Relaxed crystal structures

Ru3Sn4Sb3 (Im-3m), relaxed in r2SCAN:
{"group": "Im-3m", "cell": {"a": 9.395}, "sites": [["Ru", "12e", 0.3489, 0, 0], ["Sb", "12d", 0.25, 0, 0.5], ["Sn", "16f", 0.1631, 0.1631, 0.1631]]}

Sn5Sb2Te8 (I4/mmm), relaxed in r2SCAN:
{"group": "I4/mmm", "cell": {"a": 8.829, "c": 12.572}, "sites": [["Sn", "2b", 0, 0, 0.5], ["Sn", "8f", 0.25, 0.25, 0.25], ["Sb", "4c", 0, 0.5, 0], ["Te", "4e", 0, 0, 0.2498], ["Te", "8h", 0.2466, 0.2466, 0], ["Te", "4d", 0, 0.5, 0.25]]}

TiCoSb (F-43m), relaxed in r2SCAN:
{"group": "F-43m", "cell": {"a": 5.853}, "sites": [["Ti", "4a", 0, 0, 0], ["Sb", "4b", 0.5, 0.5, 0.5], ["Co", "4c", 0.25, 0.25, 0.25]]}

Ti4Co4SnSb3H (Cm), relaxed in r2SCAN:
{"group": "Cm", "cell": {"a": 8.303, "b": 8.431, "c": 5.83, "beta": 90.05}, "sites": [["Ti", "2a", 0, 0, 0], ["Ti", "2a", 0.4994, 0, 0.0006], ["Ti", "4b", 0.2494, 0.2475, 0.5054], ["Co", "2a", 0.2463, 0, 0.2544], ["Co", "2a", 0.7518, 0, 0.2353], ["Co", "4b", 0.4996, 0.2535, 0.7557], ["Sn", "2a", 0.5019, 0, 0.5028], ["Sb", "2a", 0.9971, 0, 0.5021], ["Sb", "4b", 0.2498, 0.2386, 0.0041], ["H", "2a", 0.7493, 0, 0.9797]]}

Ti4Co4SnSb3 (P-43m), relaxed in r2SCAN:
{"group": "P-43m", "cell": {"a": 5.868}, "sites": [["Sn", "1a", 0, 0, 0], ["Sb", "3c", 0, 0.5, 0.5], ["Ti", "1b", 0.5, 0.5, 0.5], ["Ti", "3d", 0.5, 0, 0], ["Co", "4e", 0.2526, 0.2526, 0.2526]]}

Ta4Co5Sb5 (I-4), relaxed in r2SCAN:
{"group": "I-4", "cell": {"a": 9.262, "c": 5.912}, "sites": [["Ta", "8g", 0.199, 0.4035, -0.0046], ["Sb", "2b", 0, 0, 0.5], ["Sb", "8g", 0.2177, 0.4087, 0.4944], ["Co", "2c", 0, 0.5, 0.25], ["Co", "8g", 0.2133, 0.8919, 0.2719]]}

TiCoSb (F-43m), relaxed in PBEsol:
{"group": "F-43m", "cell": {"a": 5.818}, "sites": [["Ti", "4a", 0, 0, 0], ["Sb", "4b", 0.5, 0.5, 0.5], ["Co", "4c", 0.25, 0.25, 0.25]]}

TiCoSb (Pnma), relaxed in r2SCAN:
{"group": "Pnma", "cell": {"a": 6.638, "b": 4.083, "c": 7.22}, "sites": [["Ti", "4c", 0.0114, 0.25, 0.2245], ["Co", "4c", 0.1211, 0.25, 0.5703], ["Sb", "4c", 0.744, 0.25, 0.5961]]}

TiCoSb (P-62m), relaxed in r2SCAN:
{"group": "P-62m", "cell": {"a": 6.468, "c": 3.997}, "sites": [["Ti", "3g", 0.5708, 0, 0.5], ["Co", "3f", 0.2423, 0, 0], ["Sb", "2c", "1/3", "2/3", 0], ["Sb", "1b", 0, 0, 0.5]]}
